Relaxed surfaces of KSr2Ni5Ge5 (P4/mmm)

Miller indices refer to the conventional cell with roughly a = 4.1 Å, c = 61.0 Å. A slab's termination, or an adsorbate's site, needn't be the most stable one. Unless it was free, the lattice is the bulk crystal's, which may come from another functional.

A (001) slab (20 Ge, 4 K, 20 Ni and 8 Sr atoms), relaxed in r2SCAN+rVV10 with the first 45 atoms held:
52
Lattice="4.1331 0 0 0 4.1331 0 0 0 71.895" pbc="T T F"
Sr 0 0 13.187
Ge 2.067 2.067 14.649
Ni 2.067 0 15.756
Ni 0 2.067 15.756
Ge 0 0 16.875
Sr 2.067 2.067 18.322
Ge 0 0 19.772
Ni 2.067 0 20.888
Ni 0 2.067 20.888
Ge 2.067 2.067 22.002
Sr 0 0 23.455
Ge 2.067 2.067 24.909
Ni 2.067 0 26.024
Ni 0 2.067 26.024
Ge 0 0 27.135
Sr 2.067 2.067 28.593
Ge 0 0 30.069
Ni 2.067 0 31.163
Ni 0 2.067 31.163
Ge 2.067 2.067 32.239
K 0 0 33.964
Ge 2.067 2.067 35.689
Ni 2.067 0 36.766
Ni 0 2.067 36.766
Ge 0 0 37.859
Sr 2.067 2.067 39.335
Ge 0 0 40.793
Ni 2.067 0 41.905
Ni 0 2.067 41.905
Ge 2.067 2.067 43.02
Sr 0 0 44.473
Ge 2.067 2.067 45.926
Ni 2.067 0 47.041
Ni 0 2.067 47.041
Ge 0 0 48.156
Sr 2.067 2.067 49.607
Ge 0 0 51.054
Ni 2.067 0 52.172
Ni 0 2.067 52.172
Ge 2.067 2.067 53.279
Sr 0 0 54.742
Ge 2.067 2.067 56.228
Ni 2.067 0 57.313
Ni 0 2.067 57.313
Ge 0 0 58.385
K 2.067 2.067 7.827
Ge 0 0 9.514
Ni 2.067 0 10.605
Ni 0 2.067 10.605
Ge 2.067 2.067 11.686
K 2.067 2.067 60.134
K 0 0 63.988

A (105) slab (60 Ge, 12 K, 60 Ni and 24 Sr atoms), relaxed in r2SCAN+rVV10 with the first 75 atoms held:
156
Lattice="4.1331 0 0 0 63.7445 0 0 0 29.3825" pbc="T T F"
Ge 2.067 63.367 11.99
Ni 2.067 6.172 12.05
K 2.067 25.44 12.1
Ge 0 57.38 12.123
Ni 0 0.64 12.339
Sr 0 19.655 12.302
Ge 2.067 51.828 12.405
Ni 2.067 58.415 12.478
Sr 2.067 14.128 12.592
Ge 0 46.299 12.695
Ni 0 52.883 12.766
Sr 0 8.601 12.883
Ge 2.067 40.783 12.989
Ni 2.067 22.088 13.136
Ni 2.067 47.355 13.056
Sr 2.067 3.071 13.172
Ge 0 35.283 13.289
Ni 0 41.831 13.348
Ni 0 16.554 13.424
K 0 61.065 13.386
Ge 0 23.102 13.483
Ni 2.067 36.297 13.636
Sr 2.067 55.314 13.599
Ni 2.067 11.03 13.715
Ge 2.067 17.602 13.783
Sr 0 49.783 13.889
Ni 0 5.502 14.005
Ge 0 12.086 14.077
Sr 2.067 44.257 14.179
Ni 2.067 63.715 14.294
Ge 2.067 6.556 14.367
Ni 0 57.745 14.433
Sr 0 38.73 14.47
Ge 0 1.005 14.649
Ge 2.067 20.392 14.739
K 2.067 32.945 14.672
Ni 2.067 52.213 14.721
Ge 2.067 58.763 14.781
Ge 0 14.827 15.016
Ni 0 46.685 15.011
Ni 0 21.418 15.091
Ge 0 53.264 15.082
Ge 2.067 9.306 15.309
K 0 28.522 15.341
Ni 2.067 41.161 15.303
Ni 2.067 15.884 15.379
Ge 2.067 47.739 15.373
Ge 0 3.781 15.6
Ni 0 35.627 15.591
Ni 0 10.36 15.67
Ge 0 42.218 15.665
Ge 2.067 36.653 15.943
Ge 2.067 62.027 15.9
Ni 2.067 4.832 15.96
K 2.067 24.1 16.01
Ge 0 56.04 16.033
Sr 0 18.315 16.212
Ni 0 63.045 16.249
Ge 2.067 50.488 16.315
Ni 2.067 57.075 16.387
Sr 2.067 12.788 16.502
Ge 0 44.959 16.605
Ni 0 51.543 16.676
Sr 0 7.261 16.793
Ge 2.067 39.443 16.899
Ni 2.067 20.748 17.046
Ni 2.067 46.015 16.966
Sr 2.067 1.731 17.082
Ge 0 33.943 17.198
Ni 0 15.214 17.334
Ni 0 40.491 17.258
K 0 59.725 17.296
Ge 0 21.762 17.393
Ni 2.067 34.957 17.546
Sr 2.067 53.974 17.509
Ge 0 7.057 7.716
Ge 2.067 1.432 8.068
Ge 0 59.016 8.336
Ni 2.067 7.552 8.41
Ge 2.067 53.509 8.476
Ni 0 1.847 8.765
Ge 0 47.987 8.767
Sr 0 10.158 8.886
Sr 2.067 4.533 9.019
Ni 2.067 59.525 9.028
Ge 2.067 42.464 9.052
K 0 62.411 9.09
Ni 0 54.054 9.16
Ge 0 36.968 9.341
Ni 2.067 48.518 9.456
Sr 2.067 56.617 9.47
Ni 0 42.993 9.743
Sr 0 51.115 9.75
Ni 2.067 37.437 10.045
Sr 2.067 45.591 10.041
Ni 0 6.945 10.072
Ge 0 13.447 10.102
Ni 2.067 12.422 10.171
Sr 0 40.073 10.33
Ni 2.067 1.399 10.428
Ge 2.067 7.999 10.601
K 2.067 34.402 10.608
Ni 0 59.204 10.666
Ge 2.067 21.947 10.753
Ni 2.067 53.604 10.83
Ge 0 2.485 10.904
Ge 0 16.116 11.022
Ni 0 48.079 11.123
Ge 2.067 60.319 11.118
K 0 29.996 11.201
Ge 0 54.695 11.315
Ge 2.067 10.544 11.438
Ni 0 22.461 11.369
Ni 2.067 42.553 11.41
Ge 0 5.13 11.645
Ge 2.067 49.182 11.605
Ni 0 11.686 11.731
Ni 2.067 16.889 11.657
Ni 0 37.039 11.707
Ge 0 43.658 11.892
Ge 2.067 38.111 12.181
Ni 0 4.504 17.723
Ni 2.067 9.702 17.654
Ge 2.067 16.25 17.737
Ge 0 10.844 17.948
Sr 0 48.524 18.049
Ni 2.067 62.723 17.997
Ni 0 56.723 18.131
Sr 2.067 42.999 18.333
Ge 2.067 5.275 18.361
Ni 2.067 51.153 18.439
Ge 2.067 18.913 18.49
Sr 0 37.494 18.643
Ge 0 63.256 18.615
Ni 0 45.621 18.727
Ge 0 13.388 18.787
Ge 2.067 57.111 18.791
Ni 0 19.977 18.969
Ni 2.067 40.086 19.024
K 2.067 31.918 19.139
Ge 0 51.699 19.065
Ni 0 8.966 19.214
Ge 2.067 7.94 19.284
Ni 2.067 14.441 19.316
Ni 0 34.62 19.312
K 0 27.044 19.447
Ge 2.067 46.17 19.358
Ge 0 40.651 19.646
Ge 2.067 35.204 19.923
K 2.067 22.57 20.094
Sr 0 16.855 20.376
Sr 2.067 11.232 20.5
Ni 2.067 19.51 20.641
Ni 0 13.835 20.978
Ge 0 19.965 21.34
Ge 2.067 14.329 21.673

A (118) slab (80 Ge, 16 K, 80 Ni and 32 Sr atoms), relaxed in r2SCAN+rVV10 with the first 100 atoms held:
208
Lattice="5.8451 0 0 0 64.6757 0 0 0 28.9321" pbc="T T F"
Ni 1.461 0.536 11.887
Ni 4.384 0.536 11.887
Ge 0 12.726 11.911
Ge 2.923 4.814 11.978
Ni 1.461 17.016 12.007
Ni 4.384 17.016 12.007
Sr 2.923 45.369 12.029
Sr 0 62.288 12.32
Sr 2.923 14.09 12.44
Ge 0 38.177 12.375
Ge 2.923 30.285 12.45
Ni 1.461 42.447 12.464
Ni 4.384 42.447 12.464
Ge 2.923 54.615 12.48
Ge 0 46.724 12.555
Ge 0 6.893 12.784
Ni 1.461 59.364 12.754
Ni 4.384 59.364 12.754
Ge 2.923 63.648 12.847
Ni 1.461 11.166 12.873
Ni 4.384 11.166 12.873
Sr 2.923 39.526 12.899
Ge 0 15.476 12.977
K 0 23.886 13.104
K 0 56.224 13.104
Ge 0 32.296 13.23
Sr 2.923 8.246 13.309
Ni 1.461 36.606 13.334
Ni 4.384 36.606 13.334
Ge 0 40.878 13.423
Ge 2.923 48.8 13.36
Ni 1.461 53.083 13.453
Ni 4.384 53.083 13.453
Ge 0 1.048 13.652
Ni 1.461 5.325 13.743
Ni 4.384 5.325 13.743
Ge 2.923 57.832 13.727
Ge 0 9.595 13.832
Ge 2.923 17.486 13.757
Sr 2.923 33.682 13.767
Sr 0 50.159 13.887
Sr 2.923 2.403 14.178
Ni 1.461 30.756 14.2
Ni 4.384 30.756 14.2
Ge 2.923 42.958 14.229
Ge 0 35.045 14.296
Ni 1.461 47.235 14.32
Ni 4.384 47.235 14.32
K 0 19.131 14.394
Ge 2.923 51.535 14.42
K 2.923 27.584 14.538
Ge 0 59.855 14.512
Ge 2.923 11.67 14.636
Ni 1.461 64.155 14.612
Ni 4.384 64.155 14.612
Ge 0 3.758 14.703
Ni 1.461 15.959 14.732
Ni 4.384 15.959 14.732
Sr 0 44.312 14.754
Sr 2.923 61.231 15.045
Ge 2.923 37.12 15.1
Sr 0 13.033 15.165
Ge 0 29.229 15.175
Ni 1.461 41.39 15.189
Ni 4.384 41.39 15.189
Ge 0 53.559 15.205
Ge 2.923 45.668 15.28
Ge 2.923 5.837 15.509
Ni 1.461 58.307 15.479
Ni 4.384 58.307 15.479
Ni 1.461 10.109 15.598
Ni 4.384 10.109 15.598
Sr 0 38.469 15.623
Ge 0 62.591 15.572
Ge 2.923 14.419 15.702
K 2.923 22.829 15.828
K 2.923 55.167 15.828
Sr 0 7.189 16.033
Ge 2.923 31.239 15.955
Ni 1.461 35.55 16.059
Ni 4.384 35.55 16.059
Ge 2.923 39.822 16.148
Ge 0 47.743 16.085
Ni 1.461 52.027 16.178
Ni 4.384 52.027 16.178
Ge 2.923 64.667 16.377
Ni 1.461 4.268 16.468
Ni 4.384 4.268 16.468
Ge 0 16.43 16.482
Sr 0 32.625 16.492
Ge 0 56.776 16.452
Ge 2.923 8.538 16.557
Sr 2.923 49.103 16.612
Sr 0 1.346 16.903
Ni 1.461 29.699 16.925
Ni 4.384 29.699 16.925
Ge 2.923 33.989 17.021
Ge 0 41.901 16.954
Ni 1.461 46.179 17.045
Ni 4.384 46.179 17.045
Ge 0 34.788 7.929
Sr 2.923 36.071 8.166
K 2.923 30.407 8.583
Ge 2.923 45.023 8.819
Ge 0 37.144 8.929
Ni 1.28 33.188 8.964
Ni 4.565 33.188 8.964
Sr 0 46.417 9.058
K 2.923 16.93 9.155
Ni 1.65 49.199 9.185
Ni 4.195 49.199 9.185
Ge 0 62.112 9.216
Sr 2.923 63.442 9.46
Ge 2.923 39.273 9.684
Ge 0 31.479 9.773
Sr 0 40.622 9.878
Ge 2.923 47.478 9.853
Ge 0 55.68 9.95
K 2.923 57.372 9.89
K 2.923 25.494 9.994
Ni 1.646 43.53 10.003
Ni 4.199 43.53 10.003
Ge 2.923 7.991 10.052
Ge 0 64.619 10.137
Sr 0 9.371 10.335
Ni 1.272 60.513 10.278
Ni 4.574 60.513 10.278
Ni 1.663 12.159 10.454
Ni 4.182 12.159 10.454
Ge 2.923 33.523 10.508
Ni 1.492 37.711 10.638
Ni 4.353 37.711 10.638
Ge 0 49.863 10.616
Ge 0 18.113 10.701
Ge 2.923 41.753 10.705
Sr 2.923 51.366 10.88
Ge 2.923 2.084 10.977
Ni 1.27 54.166 11.015
Ni 4.575 54.166 11.015
Ge 0 58.745 11.009
Ge 2.923 10.42 11.124
Sr 0 3.511 11.188
Ni 1.611 6.501 11.209
Ni 4.234 6.501 11.209
Sr 0 34.791 11.164
Ni 1.529 31.883 11.495
Ni 4.316 31.883 11.495
Ge 0 44.056 11.492
Ge 2.923 36.113 11.567
Ni 1.463 48.266 11.61
Ni 4.382 48.266 11.61
K 0 28.737 11.725
Ge 0 52.411 11.713
Ge 2.923 60.96 11.789
Ge 0 50.431 17.143
K 2.923 17.978 17.207
Ge 2.923 58.98 17.219
Ni 1.46 63.124 17.323
Ni 4.385 63.124 17.323
Ge 2.923 2.659 17.44
Ge 0 10.602 17.365
Ni 1.393 14.832 17.437
Ni 4.452 14.832 17.437
Ni 1.312 40.214 17.724
Ni 4.533 40.214 17.724
Sr 2.923 43.204 17.744
Sr 2.923 11.925 17.768
Ge 0 36.295 17.808
Ge 2.923 52.645 17.923
Ni 1.652 57.225 17.917
Ni 4.193 57.225 17.917
Ge 0 44.631 17.955
Sr 0 60.025 18.052
Ge 0 4.963 18.227
Ge 2.923 28.602 18.231
Ni 1.431 9.004 18.294
Ni 4.414 9.004 18.294
Ge 2.923 61.528 18.316
Ge 0 13.192 18.424
Ni 1.26 34.556 18.478
Ni 4.585 34.556 18.478
Sr 2.923 37.344 18.597
Ni 1.651 50.878 18.654
Ni 4.194 50.878 18.654
Ge 2.923 46.772 18.795
Ni 1.277 3.185 18.929
Ni 4.568 3.185 18.929
K 0 21.221 18.938
Ge 0 38.724 18.88
K 0 54.018 19.042
Ge 2.923 55.711 18.982
Sr 2.923 6.093 19.054
Ge 0 63.913 19.079
Ge 0 7.442 19.248
Ge 2.923 15.236 19.159
Sr 0 47.948 19.472
Ge 2.923 49.279 19.716
Ni 1.272 62.192 19.748
Ni 4.573 62.192 19.748
K 0 29.785 19.777
Sr 2.923 0.298 19.874
Ge 2.923 9.571 20.003
Ni 1.642 13.527 19.968
Ni 4.203 13.527 19.968
Ge 0 1.692 20.113
K 0 16.308 20.349
Sr 0 10.644 20.766
Ge 2.923 11.927 21.003

A (119) slab (80 Ge, 16 K, 80 Ni and 32 Sr atoms), relaxed in r2SCAN+rVV10 with the first 104 atoms held:
208
Lattice="5.8451 0 0 2.9225 65.7886 0 0 0 29.2439" pbc="T T F"
Ge 2.923 1.617 11.987
Sr 2.923 60.196 12.031
Ge 5.845 9.525 12.249
Ge 2.923 38.759 12.246
K 2.923 16.99 12.316
Sr 5.845 31.554 12.292
Ni 4.384 57.256 12.343
Ni 7.306 57.256 12.343
Ni 1.461 13.807 12.522
Ni 4.384 13.807 12.522
Ge 5.845 46.676 12.511
Ni 1.461 28.613 12.603
Ni 4.384 28.613 12.603
K 2.923 54.104 12.563
Ge 5.845 61.532 12.614
Sr 2.923 10.865 12.833
K 5.845 25.43 12.809
Ni 4.384 50.952 12.782
Ni 7.306 50.952 12.782
Ge 5.845 3.661 12.879
Ge 2.923 32.894 12.877
Ni 1.461 7.926 13.145
Ni 4.384 7.926 13.145
Ge 5.845 40.803 13.138
Sr 2.923 48.013 13.094
Ge 5.845 55.685 13.252
Ge 5.845 12.228 13.428
Ni 4.384 45.073 13.406
Ni 7.306 45.073 13.406
Sr 2.923 4.99 13.459
Ge 2.923 27.046 13.514
Ge 2.923 63.573 13.504
Sr 2.923 42.135 13.719
Ge 5.845 49.365 13.684
Ni 1.461 2.054 13.772
Ni 4.384 2.054 13.772
Ge 5.845 34.934 13.766
K 5.845 20.626 13.902
Ge 5.845 6.317 14.038
Ni 4.384 39.197 14.031
Ni 7.306 39.197 14.031
Ge 2.923 57.674 14.12
Sr 5.845 64.905 14.085
Ge 2.923 14.205 14.29
Sr 2.923 36.261 14.345
Ge 5.845 43.467 14.3
Ge 5.845 29.023 14.376
Ni 4.384 61.967 14.398
Ni 7.306 61.967 14.398
Ge 2.923 51.354 14.552
Ge 5.845 0.448 14.666
Ni 4.384 33.325 14.659
Ni 7.306 33.325 14.659
Sr 5.845 59.027 14.71
Ge 2.923 8.357 14.927
Ge 5.845 37.59 14.925
K 5.845 15.821 14.995
Sr 2.923 30.386 14.971
Ni 4.384 56.088 15.022
Ni 7.306 56.088 15.022
Ni 1.461 12.638 15.201
Ni 4.384 12.638 15.201
Ge 2.923 45.508 15.19
K 5.845 52.936 15.241
Ni 1.461 27.444 15.282
Ni 4.384 27.444 15.282
Ge 2.923 60.364 15.293
Sr 5.845 9.697 15.512
K 2.923 24.261 15.488
Ni 4.384 49.784 15.461
Ni 7.306 49.784 15.461
Ge 2.923 2.492 15.558
Ge 5.845 31.726 15.555
Ni 1.461 6.757 15.824
Ni 4.384 6.757 15.824
Ge 2.923 39.634 15.816
Sr 5.845 46.844 15.773
Ge 2.923 54.517 15.931
Sr 5.845 3.822 16.138
Ge 2.923 11.06 16.106
Ni 4.384 43.905 16.085
Ni 7.306 43.905 16.085
Ge 5.845 25.878 16.193
Ge 5.845 62.404 16.183
Ge 2.923 33.766 16.445
Sr 5.845 40.966 16.397
Ge 2.923 48.197 16.363
Ni 1.461 0.886 16.451
Ni 4.384 0.886 16.451
K 2.923 19.457 16.581
Ge 2.923 5.148 16.716
Ni 4.384 38.029 16.71
Ni 7.306 38.029 16.71
Ge 5.845 56.506 16.799
Sr 2.923 63.736 16.764
Ge 5.845 13.036 16.968
Sr 5.845 35.092 17.024
Ge 2.923 42.299 16.978
Ge 2.923 27.855 17.055
Ni 4.384 60.798 17.077
Ni 7.306 60.798 17.077
Ge 5.845 50.186 17.23
Ni 1.461 32.157 17.338
Ni 4.384 32.157 17.338
Ge 5.845 43.262 8.007
Sr 2.923 44.543 8.254
Ge 5.845 37.307 8.505
Sr 2.923 38.652 8.794
Ge 2.923 59.997 8.814
Ge 5.845 31.498 9.027
Ni 4.57 41.604 8.951
Ni 7.12 41.604 8.951
Ge 5.845 45.639 8.999
Sr 5.845 61.41 9.11
Sr 2.923 32.869 9.389
Ge 2.923 53.597 9.442
K 5.845 55.339 9.425
Ni 4.178 64.177 9.376
Ni 7.512 64.177 9.376
K 2.923 27.199 9.631
Ni 4.583 35.74 9.605
Ni 7.107 35.74 9.605
Ge 5.845 39.782 9.566
Ge 2.923 47.826 9.85
Ni 4.199 58.457 9.938
Ni 7.491 58.457 9.938
Ge 2.923 62.415 9.969
Ni 4.556 29.956 10.143
Ni 7.134 29.956 10.143
Sr 5.845 49.199 10.1
Ge 5.845 33.915 10.216
Ge 2.923 5.019 10.306
Ge 2.923 42.015 10.466
Ni 4.222 52.077 10.452
Ni 7.468 52.077 10.452
Sr 5.845 6.286 10.632
Ge 2.923 56.679 10.594
Ni 4.39 46.248 10.719
Ni 7.3 46.248 10.719
K 2.923 22.225 10.808
Ge 5.845 28.212 10.845
Ge 5.845 64.807 10.804
Ge 2.923 50.281 11.011
Ge 2.923 36.186 11.099
Sr 5.845 0.496 11.192
Sr 5.845 43.289 11.176
Ni 1.629 3.381 11.292
Ni 4.216 3.381 11.292
Ge 2.923 7.379 11.401
Ni 4.375 40.365 11.35
Ni 7.315 40.365 11.35
Ge 5.845 58.912 11.455
Ge 5.845 15.233 11.609
Ge 2.923 44.663 11.614
Ge 2.923 30.276 11.713
Ni 4.405 63.137 11.739
Ni 7.285 63.137 11.739
Sr 5.845 37.456 11.764
Ge 5.845 52.658 11.935
Ni 4.364 34.504 11.993
Ni 7.326 34.504 11.993
Ge 5.845 65.029 17.352
Ni 4.521 54.828 17.5
Ni 7.169 54.828 17.5
Ge 5.845 7.209 17.6
Ge 2.923 36.52 17.603
K 2.923 14.6 17.692
Sr 2.923 57.8 17.678
Ni 1.387 11.406 17.841
Ni 4.459 11.406 17.841
Ni 1.609 26.183 17.758
Ni 4.236 26.183 17.758
Sr 5.845 29.143 17.852
Ge 5.845 44.594 17.859
Ni 4.546 48.482 17.941
Ni 7.144 48.482 17.941
Ge 5.845 59.223 17.944
Sr 2.923 8.506 18.067
Ge 5.845 1.378 18.24
Ge 2.923 30.649 18.264
K 2.923 51.598 18.416
Ni 1.412 5.574 18.455
Ni 4.433 5.574 18.455
Ni 4.575 42.843 18.46
Ni 7.115 42.843 18.46
Ge 5.845 53.308 18.481
Sr 2.923 45.59 18.705
Ge 5.845 9.715 18.756
Ge 2.923 61.338 18.831
Ge 2.923 24.778 18.916
Ni 4.203 65.371 18.909
Ni 7.487 65.371 18.909
Sr 2.923 2.443 19.021
Ge 5.845 46.959 19.06
Ge 5.845 3.901 19.416
Ge 2.923 11.826 19.54
K 5.845 17.727 19.634
Sr 5.845 62.453 19.584
Ge 2.923 63.728 19.899
Ge 2.923 6.275 20.18
Ni 1.645 10.101 20.286
Ni 4.2 10.101 20.286
K 5.845 24.865 20.321
Ni 1.679 4.522 20.835
Ni 4.166 4.522 20.835
K 5.845 12.827 20.812
Sr 5.845 7.209 21.119
Ge 2.923 8.58 21.422

A (114) slab (80 Ge, 16 K, 80 Ni and 32 Sr atoms), relaxed in r2SCAN+rVV10 with the first 72 atoms held:
208
Lattice="5.8451 0 0 0 61.4245 0 0 0 26.9036" pbc="T T F"
Ge 2.923 9.519 11.425
Ge 0 41.31 11.634
Ge 0 56.95 11.689
Ge 0 11.708 11.849
Ni 1.461 34.887 11.877
Ni 4.384 34.887 11.877
Sr 2.923 42.731 11.909
Ni 1.461 50.57 11.941
Ni 4.384 50.57 11.941
K 2.923 27.931 12.017
K 2.923 58.643 12.017
Ni 1.461 5.292 12.094
Ni 4.384 5.292 12.094
Sr 2.923 13.132 12.125
Ni 1.461 20.976 12.157
Ni 4.384 20.976 12.157
Ge 0 44.154 12.185
Ge 0 60.337 12.346
Ge 0 14.552 12.401
Ge 2.923 46.344 12.61
Ge 2.923 1.043 12.759
Ge 2.923 16.737 12.824
K 0 31.825 12.772
Ni 1.461 39.934 12.856
Ni 4.384 39.934 12.856
Sr 0 47.77 12.886
Ni 1.461 55.615 12.919
Ni 4.384 55.615 12.919
Sr 0 2.492 13.039
Ni 1.461 10.335 13.071
Ni 4.384 10.335 13.071
Sr 0 18.173 13.102
Ge 2.923 33.557 13.108
Ge 2.923 49.197 13.163
Ge 2.923 3.923 13.317
Ge 2.923 19.632 13.385
Ge 0 35.674 13.518
Ge 0 51.383 13.587
Ge 0 6.109 13.741
Ge 0 21.749 13.796
Sr 2.923 37.133 13.801
Ni 1.461 44.972 13.832
Ni 4.384 44.972 13.832
Sr 2.923 52.814 13.864
Sr 2.923 7.536 14.017
Ni 1.461 15.372 14.048
Ni 4.384 15.372 14.048
Ni 1.461 61.116 13.985
Ni 4.384 61.116 13.985
K 2.923 23.481 14.131
Ge 0 38.569 14.079
Ge 0 54.263 14.145
Ge 0 8.962 14.294
Ge 2.923 40.754 14.503
Ge 2.923 56.393 14.558
Ge 2.923 11.152 14.718
Ni 1.461 34.33 14.746
Ni 4.384 34.33 14.746
Sr 0 42.174 14.778
Ni 1.461 50.014 14.81
Ni 4.384 50.014 14.81
K 0 27.375 14.886
K 0 58.087 14.886
Ni 1.461 4.736 14.963
Ni 4.384 4.736 14.963
Sr 0 12.576 14.994
Ni 1.461 20.419 15.026
Ni 4.384 20.419 15.026
Ge 2.923 43.598 15.054
Ge 2.923 59.781 15.215
Ge 2.923 13.996 15.27
Ge 0 45.788 15.479
K 2.923 21.723 6.797
K 0 26.025 7.908
Ge 0 37.12 7.901
Sr 2.923 38.42 7.903
Ge 0 52.737 8.026
Sr 2.923 54.007 8.015
Ge 0 22.745 8.088
Ge 0 7.42 8.179
Sr 2.923 8.713 8.155
Ge 0 39.63 8.431
Ni 1.656 46.027 8.433
Ni 4.189 46.027 8.433
K 0 59.134 8.358
Ge 0 55.277 8.491
Ni 1.706 0.67 8.642
Ni 4.139 0.67 8.642
Ni 1.672 16.435 8.644
Ni 4.173 16.435 8.644
Ge 0 9.938 8.665
Sr 0 43.241 8.723
Ge 2.923 41.871 8.798
Sr 0 13.649 8.949
Ge 2.923 12.259 9.015
Ge 2.923 57.68 9.039
Ni 1.279 35.713 9.193
Ni 4.566 35.713 9.193
K 2.923 32.866 9.32
Ni 1.268 51.322 9.322
Ni 4.577 51.322 9.322
Ge 2.923 44.448 9.403
Ni 1.27 6.016 9.48
Ni 4.575 6.016 9.48
Ge 2.923 14.836 9.61
Ni 1.261 21.631 9.592
Ni 4.584 21.631 9.592
Ge 2.923 60.432 9.555
Ge 0 46.942 9.711
Sr 2.923 48.484 9.747
Ge 0 1.599 9.869
Sr 2.923 3.182 9.901
Ge 0 17.302 9.926
Ni 1.484 40.51 10.016
Ni 4.361 40.51 10.016
Ni 1.471 56.209 10.047
Ni 4.374 56.209 10.047
Sr 2.923 18.822 10.067
Ni 1.467 10.892 10.207
Ni 4.378 10.892 10.207
Ge 0 34.128 10.229
Ge 0 49.676 10.315
Ge 0 4.373 10.48
Ge 0 20.021 10.584
Ge 2.923 36.311 10.656
Ge 2.923 52.008 10.735
Ge 2.923 6.718 10.885
Ge 2.923 22.408 10.923
Sr 0 37.733 11.048
Ni 1.446 45.522 10.978
Ni 4.399 45.522 10.978
Ni 1.477 0.196 11.117
Ni 4.369 0.196 11.117
Sr 0 53.406 11.134
Ni 1.454 15.907 11.201
Ni 4.391 15.907 11.201
Ge 2.923 39.117 11.214
Sr 0 8.119 11.289
K 0 24.101 11.344
Ge 2.923 54.84 11.259
Ge 0 0.466 15.645
K 2.923 31.205 15.559
Sr 2.923 47.188 15.614
Ge 0 16.189 15.69
Ni 1.469 39.399 15.703
Ni 4.376 39.399 15.703
Sr 2.923 1.9 15.769
Ni 1.446 55.11 15.787
Ni 4.399 55.11 15.787
Ni 1.477 9.784 15.925
Ni 4.368 9.784 15.925
Sr 2.923 17.573 15.856
Ge 0 32.899 15.98
Ge 0 48.588 16.019
Ge 0 3.298 16.169
Ge 0 18.995 16.248
Ge 2.923 35.285 16.319
Ge 2.923 50.933 16.424
Ge 2.923 5.63 16.588
Ge 2.923 21.178 16.674
Ni 1.456 44.414 16.696
Ni 4.389 44.414 16.696
Sr 0 36.484 16.837
Ni 1.438 14.796 16.887
Ni 4.407 14.796 16.887
Ni 1.452 60.521 16.857
Ni 4.393 60.521 16.857
Ge 2.923 38.004 16.977
Sr 0 52.124 17.003
Ge 2.923 53.707 17.035
Sr 0 6.822 17.157
Ge 2.923 8.364 17.192
Ni 1.662 33.675 17.312
Ni 4.183 33.675 17.312
Ge 0 40.47 17.294
Ge 0 56.299 17.348
Ni 1.652 49.291 17.424
Ni 4.193 49.291 17.424
Ge 0 10.858 17.501
Ni 1.654 3.984 17.581
Ni 4.191 3.984 17.581
K 0 22.44 17.584
Ni 1.644 19.593 17.71
Ni 4.201 19.593 17.71
Ge 0 43.047 17.889
Ge 0 59.051 17.865
Sr 2.923 41.657 17.954
Ge 0 13.435 18.106
Sr 2.923 12.065 18.181
Ge 2.923 45.368 18.239
Ni 1.251 38.871 18.26
Ni 4.594 38.871 18.26
Ni 1.216 54.636 18.262
Ni 4.629 54.636 18.262
Ge 2.923 0.029 18.413
Ni 1.267 9.279 18.47
Ni 4.578 9.279 18.47
Ge 2.923 15.676 18.473
K 2.923 57.597 18.546
Sr 0 46.594 18.749
Ge 2.923 47.886 18.725
Ge 2.923 32.561 18.816
Sr 0 1.299 18.888
Ge 2.923 2.57 18.877
Sr 0 16.887 19.001
Ge 2.923 18.187 19.003
K 2.923 29.281 18.995
K 0 33.583 20.106
